Relaxed structures: R-3c Al2O3(0001) on Pnnm FeP2(010)

2 cells of Al2O3(0001) on 3 of FeP2(010), with [1-210] along [100]; the film is strained by +3.6% and −1.1% in the plane and −0.4% along its normal. The learned potential PET-MAD placed the film on the substrate, for up to three pairs of terminations. DFT then relaxed up to 6 Å on each side of the interface, with the rest of the substrate held and the rest of the film rigid, and the same atoms of each slab alone.

The interface (32 Al, 24 Fe, 48 O and 48 P atoms), relaxed in r2SCAN+rVV10:
152
Lattice="0 4.9182 0 -8.1323 0 0 0 0 53.76" pbc="T T F"
P -8.131 4.105 7.31
P -5.42 4.105 7.31
P -2.709 4.105 7.31
Fe -6.778 2.541 8.144
Fe -4.067 2.541 8.144
Fe -1.356 2.541 8.144
P -5.421 0.899 8.756
P -2.71 0.899 8.756
P 0.001 0.899 8.756
P -6.777 3.309 10.127
P -4.066 3.309 10.127
P -1.356 3.309 10.127
Fe -5.421 0.005 10.843
Fe -2.71 0.005 10.843
Fe 0.001 0.005 10.843
P -6.776 1.607 11.572
P -4.065 1.607 11.572
P -1.354 1.607 11.572
P -5.422 4.078 12.898
P -2.711 4.078 12.898
P 0 4.078 12.898
Fe -6.777 2.459 13.633
Fe -4.066 2.459 13.633
Fe -1.355 2.459 13.633
P -5.422 0.84 14.367
P -2.711 0.84 14.367
P 0 0.84 14.367
P -6.777 3.299 15.709
P -4.066 3.299 15.709
P -1.355 3.299 15.709
Fe -5.422 0 16.443
Fe -2.711 0 16.443
Fe 0 0 16.443
P -6.777 1.619 17.178
P -4.066 1.619 17.178
P -1.355 1.619 17.178
P -5.422 4.078 18.519
P -2.711 4.078 18.519
P 0 4.078 18.519
Fe -6.777 2.459 19.254
Fe -4.066 2.459 19.254
Fe -1.355 2.459 19.254
P -5.422 0.84 19.989
P -2.711 0.84 19.989
P 0 0.84 19.989
P -6.777 3.299 21.33
P -4.066 3.299 21.33
P -1.355 3.299 21.33
Fe -5.422 0 22.064
Fe -2.711 0 22.064
Fe 0 0 22.064
P -6.777 1.619 22.799
P -4.066 1.619 22.799
P -1.355 1.619 22.799
P -5.422 4.072 24.143
P -2.709 4.071 24.143
P 0.001 4.071 24.136
Fe -6.776 2.461 24.867
Fe -4.065 2.458 24.882
Fe -1.354 2.462 24.867
P -8.131 0.851 25.595
P -5.426 0.852 25.608
P -2.704 0.852 25.606
P -6.784 3.29 26.981
P -4.064 3.326 26.977
P -1.346 3.289 26.982
Fe -5.436 0.063 27.592
Fe -2.691 0.064 27.589
Fe 0 0.062 27.562
P -4.062 1.643 28.404
P -6.802 1.627 28.489
P -1.328 1.625 28.496
Al -4.067 2.061 30.808
O -6.705 0.422 31.31
O -4.116 0.389 31.274
O -1.401 0.494 31.29
O -0.048 2.782 31.289
O -2.657 2.913 31.303
O -5.444 2.982 31.28
Al -0.012 4.456 31.686
Al -6.746 2.046 32.083
Al -2.737 4.536 32.114
Al -1.395 2.042 32.353
Al -5.407 4.547 32.368
O -6.848 3.698 33.344
O -1.378 3.842 33.342
O -2.712 1.17 33.429
O -8.062 1.313 33.414
O -5.543 1.399 33.43
O -3.975 3.84 33.438
Al -4.058 2.133 34.249
Al -0.004 4.59 34.357
Al -6.8 2.102 34.723
Al -2.765 4.603 34.737
O -6.905 0.417 35.576
O -1.273 0.415 35.595
O -4.091 0.628 35.584
O -5.339 2.874 35.595
O -2.839 2.876 35.576
O -0.025 3.088 35.584
Al -1.364 2.124 36.413
Al -5.43 4.583 36.413
Al -4.103 2.137 36.907
Al -0.037 4.596 36.907
O -5.443 1.173 37.735
O -2.628 1.385 37.743
O -0.129 1.387 37.725
O -1.377 3.632 37.735
O -6.695 3.844 37.743
O -4.195 3.846 37.725
Al -6.785 2.137 38.562
Al -2.719 4.596 38.562
Al -1.392 2.125 39.056
Al -5.458 4.584 39.056
O -3.983 0.415 39.894
O -1.484 0.417 39.875
O -6.801 0.628 39.883
O -8.05 2.874 39.894
O -5.55 2.876 39.875
O -2.735 3.088 39.883
Al -4.075 2.124 40.712
Al -0.009 4.583 40.712
Al -6.814 2.137 41.206
Al -2.748 4.596 41.206
O -0.021 1.173 42.034
O -5.339 1.385 42.043
O -2.84 1.387 42.024
O -4.088 3.632 42.034
O -6.906 3.846 42.024
O -1.273 3.844 42.043
Al -1.365 2.139 42.869
Al -5.432 4.598 42.869
Al -4.111 2.128 43.333
Al -0.045 4.587 43.333
O -6.724 0.418 44.209
O -4.184 0.431 44.187
O -1.381 0.602 44.214
O -2.658 2.877 44.209
O -0.118 2.89 44.187
O -5.447 3.061 44.214
Al -6.802 2.155 45.203
Al -2.736 4.614 45.203
Al -1.395 2.159 45.471
Al -5.461 4.618 45.471
O -2.693 1.248 46.341
O -5.545 1.316 46.32
O -8.123 1.421 46.337
O -6.759 3.707 46.341
O -1.479 3.775 46.32
O -4.057 3.88 46.337
Al -4.1 2.186 46.495
Al -0.034 4.645 46.495

The strained slab of R-3c Al2O3(0001) alone (32 Al and 48 O atoms), relaxed in r2SCAN+rVV10:
80
Lattice="0 4.9182 0 -8.1323 0 0 0 0 28.8" pbc="T T F"
Al -4.064 2.189 6.762
Al -8.13 4.648 6.762
O -4.106 0.493 6.866
O -6.684 0.604 6.887
O -1.405 0.67 6.865
O -0.04 2.952 6.866
O -5.471 3.129 6.864
O -2.618 3.063 6.886
Al -6.768 2.219 7.728
Al -2.703 4.677 7.729
Al -1.361 2.222 7.996
Al -5.426 4.681 7.996
O -2.718 1.319 8.992
O -8.044 1.49 9.02
O -5.505 1.504 8.998
O -6.784 3.779 8.993
O -3.978 3.949 9.021
O -1.439 3.963 8.998
Al -4.052 2.252 9.881
Al -8.118 4.712 9.881
Al -6.798 2.241 10.335
Al -2.732 4.7 10.335
O -6.89 0.536 11.168
O -1.258 0.534 11.187
O -4.076 0.748 11.175
O -5.324 2.993 11.187
O -2.824 2.995 11.168
O -0.01 3.207 11.175
Al -1.349 2.244 12.004
Al -5.415 4.703 12.004
Al -4.088 2.257 12.499
Al -0.022 4.716 12.499
O -5.428 1.292 13.326
O -2.614 1.504 13.335
O -0.114 1.506 13.316
O -1.362 3.751 13.326
O -6.68 3.963 13.335
O -4.18 3.966 13.316
Al -6.77 2.256 14.154
Al -2.704 4.715 14.154
Al -1.377 2.244 14.648
Al -5.444 4.703 14.648
O -3.968 0.534 15.486
O -1.469 0.536 15.467
O -6.786 0.748 15.475
O -8.035 2.993 15.486
O -5.535 2.995 15.467
O -2.72 3.207 15.475
Al -4.06 2.244 16.304
Al -8.126 4.703 16.304
Al -6.799 2.257 16.798
Al -2.733 4.716 16.798
O -0.006 1.292 17.626
O -5.324 1.504 17.634
O -2.825 1.506 17.616
O -4.073 3.751 17.626
O -6.891 3.966 17.616
O -1.258 3.963 17.634
Al -1.35 2.259 18.46
Al -5.417 4.718 18.46
Al -4.096 2.247 18.924
Al -0.03 4.706 18.924
O -6.709 0.537 19.8
O -4.169 0.55 19.778
O -1.366 0.721 19.806
O -2.643 2.997 19.8
O -0.103 3.009 19.778
O -5.432 3.18 19.806
Al -6.787 2.275 20.795
Al -2.721 4.734 20.795
Al -1.38 2.278 21.063
Al -5.446 4.737 21.063
O -5.53 1.435 21.911
O -2.678 1.367 21.933
O -8.108 1.54 21.929
O -6.744 3.826 21.933
O -1.464 3.894 21.911
O -4.042 4 21.929
Al -4.085 2.305 22.087
Al -0.018 4.764 22.087
